Relaxed structures: R-3c LaCuO3(11-20) on F-43m ZnS(110)

1 cell of LaCuO3(11-20) on 2 of ZnS(110), with [1-10-1] along [001]; the film is strained by +0.1% and −1.8% in the plane and +1.0% along its normal. The learned potential PET-MAD placed the film on the substrate, for up to three pairs of terminations. DFT then relaxed up to 6 Å on each side of the interface, with the rest of the substrate held and the rest of the film rigid, and the same atoms of each slab alone.

The strained slab of R-3c LaCuO3(11-20) alone (10 Cu, 10 La and 30 O atoms), relaxed in r2SCAN+rVV10:
50
Lattice="0 5.3705 0 -7.595 0 0 0 0 26.88" pbc="T T F"
O -3.804 4.882 6.883
O -0.011 4.886 6.909
O -5.703 3.009 7.813
La -1.91 0.445 7.947
Cu -7.583 3.304 7.854
Cu -3.826 3.315 7.856
La -5.706 0.446 7.97
O -1.907 3.234 8.054
O -7.583 1.846 9.044
O -3.824 1.889 9.103
O -7.416 4.504 9.548
O -4.002 4.55 9.491
O -1.903 0.414 10.431
La -1.913 3.198 10.599
Cu -3.792 0.527 10.711
Cu -0.016 0.54 10.709
La -5.696 3.171 10.655
O -5.701 0.664 10.915
O -0.25 1.946 11.934
O -3.556 1.828 12.057
O -3.642 4.505 12.088
O -0.136 4.62 12.202
O -5.694 3.198 13.148
La -5.695 0.515 13.423
La -1.897 0.514 13.444
Cu -7.593 3.199 13.434
Cu -3.796 3.2 13.434
O -1.897 3.193 13.721
O -7.397 1.746 14.707
O -3.987 4.653 14.706
O -7.406 4.468 14.824
O -4.023 1.968 14.945
O -1.906 0.601 15.919
Cu -3.815 0.54 16.171
Cu -0.006 0.518 16.151
La -5.715 3.197 16.233
La -1.91 3.158 16.208
O -5.712 0.498 16.444
O -3.643 4.46 17.309
O -0.203 4.528 17.381
O -0.139 1.88 17.702
O -3.674 1.804 17.788
O -5.706 3.123 18.768
La -5.703 0.432 18.908
La -1.903 0.407 18.944
Cu -3.781 3.268 18.977
Cu -0.031 3.285 18.973
O -1.907 3.032 19.195
O -3.846 4.885 19.933
O -7.56 4.886 19.967

The interface (10 Cu, 10 La, 30 O, 20 S and 20 Zn atoms), relaxed in r2SCAN+rVV10:
90
Lattice="0 5.3705 0 -7.595 0 0 0 0 46.08" pbc="T T F"
S -3.799 4.121 7.09
S -0.002 4.121 7.09
Zn -5.699 3.067 7.655
Zn -1.902 3.067 7.655
Zn -7.593 5.366 9.03
Zn -3.796 5.366 9.03
S -5.695 1.343 9.132
S -1.898 1.343 9.132
Zn -5.695 2.696 11.038
Zn -1.898 2.696 11.038
S -7.594 4.047 10.989
S -3.796 4.047 10.989
Zn -3.798 0 12.909
Zn 0 0 12.909
S -5.696 1.343 12.909
S -1.899 1.343 12.909
Zn -5.696 2.685 14.807
Zn -1.899 2.685 14.807
S -3.798 4.028 14.807
S 0 4.028 14.807
Zn -3.798 0 16.706
Zn 0 0 16.706
S -5.696 1.343 16.706
S -1.899 1.343 16.706
Zn -5.696 2.685 18.605
Zn -1.899 2.685 18.605
S -3.798 4.028 18.605
S 0 4.028 18.605
S -5.696 1.297 20.45
Zn -3.767 0.013 20.518
S -1.887 1.373 20.542
Zn -0.026 5.362 20.486
Zn -5.622 2.66 22.285
S -7.557 4.001 22.36
S -3.758 4.039 22.424
Zn -1.888 2.662 22.516
Zn -7.281 0.197 24.019
S -1.873 1.044 24.242
S -5.452 1.612 24.288
Zn -4.587 4.598 24.507
O -6.334 4.842 25.595
O -2.058 1.742 25.741
O -3.985 3.898 26.252
Cu -5.997 3.505 26.789
Cu -2.135 3.532 26.771
La -4.013 0.868 27.149
La -0.176 0.817 27.155
O -0.279 3.35 27.17
O -5.719 2.177 28.058
O -2.187 4.963 28.073
O -5.838 4.853 28.447
O -2.423 2.278 28.455
O -0.25 0.933 29.494
Cu -5.951 0.872 29.729
Cu -2.163 0.86 29.708
La -0.279 3.538 29.709
La -4.083 3.556 29.788
O -4.063 0.789 29.907
O -6.099 2.323 30.948
O -1.979 4.782 30.938
O -2.016 2.108 31.229
O -6.142 4.979 31.233
O -4.065 3.549 32.193
La -4.065 0.865 32.469
La -0.267 0.864 32.49
Cu -5.963 3.55 32.48
Cu -2.166 3.55 32.48
O -0.268 3.544 32.767
O -5.767 2.097 33.753
O -2.358 5.003 33.752
O -2.353 2.324 34.011
O -5.778 4.777 34.01
O -0.266 0.867 34.981
Cu -5.96 0.848 35.23
Cu -2.168 0.882 35.231
La -0.268 3.549 35.242
La -4.066 3.548 35.297
O -4.064 0.863 35.508
O -6.108 2.306 36.355
O -2.014 4.797 36.356
O -2.018 2.158 36.908
O -6.113 4.944 36.913
O -4.066 3.55 37.828
La -4.067 0.866 37.963
Cu -5.992 3.417 38.04
Cu -2.14 3.683 38.039
La -0.272 0.861 38.062
O -0.269 3.553 38.323
O -5.91 1.818 39.013
O -2.227 5.281 39.015

The strained slab of R-3c LaCuO3(11-20) alone (10 Cu, 10 La and 30 O atoms), relaxed in r2SCAN+rVV10:
50
Lattice="0 5.3705 0 -7.595 0 0 0 0 26.88" pbc="T T F"
O -2.126 1.84 6.908
O -5.966 5.228 6.908
La -4.044 0.847 7.932
Cu -2.155 3.417 7.867
O -4.044 3.541 7.885
Cu -5.934 3.651 7.866
La -0.247 0.849 7.964
O -0.247 3.53 8.047
O -5.875 2.117 9.007
O -2.208 4.951 9.008
O -2.228 2.294 9.577
O -5.868 4.774 9.578
O -0.248 0.854 10.476
La -4.046 3.535 10.639
La -0.249 3.534 10.601
Cu -2.135 0.834 10.7
Cu -5.956 0.865 10.7
O -4.045 0.846 10.861
O -6.104 2.332 11.892
O -1.983 4.739 11.893
O -2.004 2.046 12.236
O -6.091 5.023 12.236
O -4.046 3.534 13.135
La -4.047 0.851 13.411
La -0.249 0.85 13.431
Cu -5.945 3.535 13.421
Cu -2.147 3.536 13.421
O -0.249 3.53 13.708
O -5.749 2.083 14.694
O -2.339 4.989 14.694
O -2.334 2.31 14.952
O -5.76 4.763 14.951
O -0.247 0.853 15.922
Cu -5.942 0.834 16.172
Cu -2.149 0.868 16.172
La -4.047 3.534 16.238
La -0.249 3.535 16.183
O -4.046 0.848 16.449
O -6.09 2.292 17.296
O -1.995 4.783 17.297
O -1.999 2.144 17.849
O -6.095 4.929 17.855
O -4.047 3.536 18.769
La -4.048 0.852 18.904
La -0.253 0.847 19.003
Cu -5.973 3.403 18.981
Cu -2.122 3.669 18.981
O -0.25 3.538 19.264
O -5.892 1.804 19.955
O -2.209 5.267 19.957
